Relaxed structures: R-3m PdCoO2(0001) on P63/mmc Sr(0001)

7 cells of PdCoO2(0001) on 3 of Sr(0001), with [5-4-10] along [1-100]; the film is strained by −0.6% and −0.6% in the plane and +0.5% along its normal. The learned potential PET-MAD placed the film on the substrate, for up to three pairs of terminations. DFT then relaxed up to 6 Å on each side of the interface, with the rest of the substrate held and the rest of the film rigid, and the same atoms of each slab alone.

The interface (14 Co, 28 O, 14 Pd and 12 Sr atoms), relaxed in r2SCAN+rVV10:
68
Lattice="0 7.4053 0 -6.4132 -3.7027 0 0 0 35.84" pbc="T T F"
Sr -6.404 -1.231 6.733
Sr -4.266 2.471 6.733
Sr -2.129 6.174 6.733
Sr -4.267 -2.46 10.182
Sr -6.405 1.243 10.182
Sr -2.13 1.243 10.182
Sr -2.139 -1.218 13.618
Sr -4.277 2.483 13.68
Sr -0.008 2.485 13.739
Sr -2 1.203 17.432
Sr -4.124 4.679 17.393
Sr -0.399 5.297 17.421
O -0.41 -0.167 19.068
O -2.237 5.107 19.113
O -4.993 -1.733 19.246
O -3.183 0.341 19.214
O -1.311 2.506 19.201
O -4.056 2.999 19.154
O -5.855 0.846 19.268
Co -1.93 -0.705 20.171
Co -4.669 -0.179 20.241
Co -0.1 1.418 20.189
Co -2.852 1.948 20.205
Co -5.583 2.476 20.185
Co -1.009 4.056 20.213
Co -3.757 4.587 20.216
O -1.628 0.872 21.144
O -5.29 4.061 21.148
O -0.701 5.658 21.142
O -3.427 -1.241 21.169
O -6.217 -0.716 21.179
O -4.374 1.435 21.171
O -2.539 3.531 21.16
Pd -3.444 -1.232 23.163
Pd -6.211 -0.707 23.167
Pd -1.626 0.881 23.153
Pd -4.374 1.425 23.164
Pd -2.539 3.531 23.16
Pd -5.289 4.062 23.156
Pd -0.704 5.652 23.153
O -3.457 -1.229 25.153
O -6.205 -0.7 25.153
O -1.624 0.887 25.153
O -4.373 1.416 25.153
O -2.54 3.532 25.153
O -5.289 4.061 25.153
O -0.708 5.648 25.153
Co -4.984 -1.758 26.116
Co -0.404 -0.171 26.116
Co -3.152 0.358 26.116
Co -5.901 0.887 26.116
Co -1.32 2.474 26.116
Co -4.068 3.003 26.116
Co -2.236 5.119 26.116
O -1.93 -0.7 27.062
O -4.678 -0.171 27.062
O -0.098 1.416 27.062
O -2.846 1.945 27.062
O -5.595 2.474 27.062
O -1.014 4.061 27.062
O -3.762 4.59 27.062
Pd -1.918 -0.689 29.132
Pd -4.667 -0.16 29.132
Pd -0.086 1.427 29.132
Pd -2.834 1.956 29.132
Pd -5.583 2.485 29.132
Pd -1.002 4.072 29.132
Pd -3.75 4.601 29.132

The strained slab of R-3m PdCoO2(0001) alone (14 Co, 28 O and 14 Pd atoms), relaxed in r2SCAN+rVV10:
56
Lattice="0 7.4053 0 -6.4132 -3.7027 0 0 0 23.04" pbc="T T F"
O -4.984 -1.761 6.584
O -0.403 -0.175 6.584
O -3.152 0.356 6.583
O -5.9 0.885 6.583
O -1.319 2.471 6.583
O -4.067 2.999 6.584
O -2.235 5.115 6.584
Co -1.931 -0.703 7.469
Co -4.678 -0.174 7.469
Co -0.098 1.413 7.469
Co -2.846 1.942 7.47
Co -5.594 2.471 7.47
Co -1.013 4.058 7.47
Co -3.762 4.587 7.47
O -3.457 -1.232 8.464
O -6.205 -0.703 8.464
O -1.624 0.883 8.464
O -4.373 1.413 8.464
O -2.54 3.529 8.464
O -5.289 4.058 8.464
O -0.709 5.645 8.464
Pd -3.458 -1.234 10.443
Pd -6.207 -0.705 10.443
Pd -1.626 0.882 10.443
Pd -4.374 1.411 10.443
Pd -2.542 3.527 10.443
Pd -5.29 4.056 10.443
Pd -0.709 5.643 10.443
O -3.459 -1.234 12.445
O -6.208 -0.705 12.445
O -1.627 0.882 12.445
O -4.375 1.411 12.445
O -2.543 3.527 12.445
O -5.292 4.056 12.445
O -0.711 5.643 12.445
Co -4.987 -1.763 13.408
Co -0.406 -0.176 13.408
Co -3.155 0.353 13.408
Co -5.903 0.882 13.408
Co -1.322 2.469 13.408
Co -4.071 2.998 13.408
Co -2.239 5.114 13.408
O -1.933 -0.705 14.354
O -4.681 -0.176 14.354
O -0.1 1.411 14.354
O -2.849 1.94 14.354
O -5.597 2.469 14.354
O -1.016 4.056 14.354
O -3.765 4.585 14.354
Pd -1.921 -0.694 16.424
Pd -4.669 -0.165 16.424
Pd -0.088 1.422 16.424
Pd -2.837 1.951 16.424
Pd -5.585 2.48 16.424
Pd -1.005 4.067 16.424
Pd -3.753 4.596 16.424
